Relaxed surfaces of HfSnO4 (Cmmm)

Miller indices refer to the conventional cell with roughly a = 6.9 Å, b = 6.9 Å, c = 3.2 Å. A slab's termination, or an adsorbate's site, needn't be the most stable one. Unless it was free, the lattice is the bulk crystal's, which may come from another functional.

A (100) slab (3 Hf, 12 O and 3 Sn atoms), relaxed in RPBE:
18
Lattice="3.2448 0 0 0 6.9674 0 0 0 24.5984" pbc="T T F"
O 1.622 0 7.562
O 0 2.197 8.637
O 0 4.771 8.637
Hf 0 0 8.706
Sn 1.622 3.484 8.919
O 1.622 0 10.217
O 1.622 3.484 10.947
Sn 1.622 0 12.299
O 0 1.399 12.299
Hf 0 3.484 12.299
O 0 5.568 12.299
O 1.622 3.484 13.651
O 1.622 0 14.382
Sn 1.622 3.484 15.679
Hf 0 0 15.893
O 0 2.197 15.961
O 0 4.771 15.961
O 1.622 0 17.037

A (100) slab with H added as an adsorbate (1 H, 6 Hf, 24 O and 6 Sn atoms), relaxed in RPBE with the first 24 atoms held:
37
Lattice="6.4896 0 0 0 6.9674 0 0 0 24.5984" pbc="T T F"
O 1.622 0 6.312
O 4.867 0 6.312
O 0 2.197 7.387
O 3.245 2.197 7.387
O 0 4.771 7.387
O 3.245 4.771 7.387
Hf 0 0 7.456
Hf 3.245 0 7.456
Sn 1.622 3.484 7.669
Sn 4.867 3.484 7.669
O 1.622 0 8.967
O 4.867 0 8.967
O 1.622 3.484 9.697
O 4.867 3.484 9.697
Sn 1.622 0 11.049
Sn 4.867 0 11.049
O 0 1.399 11.049
O 3.245 1.399 11.049
Hf 0 3.484 11.049
Hf 3.245 3.484 11.049
O 0 5.568 11.049
O 3.245 5.568 11.049
O 1.622 3.484 12.401
O 4.867 3.484 12.401
O 1.62 0.015 13.172
O 4.866 0.001 13.215
Sn 4.867 3.493 14.435
Sn 1.622 3.486 14.482
Hf 0.057 0.004 14.582
Hf 3.187 0.004 14.582
O 3.279 2.158 14.741
O 6.454 2.158 14.742
O 3.273 4.824 14.711
O 6.46 4.824 14.709
O 1.623 0.013 15.801
O 4.867 6.954 15.957
H 4.865 0.377 16.84
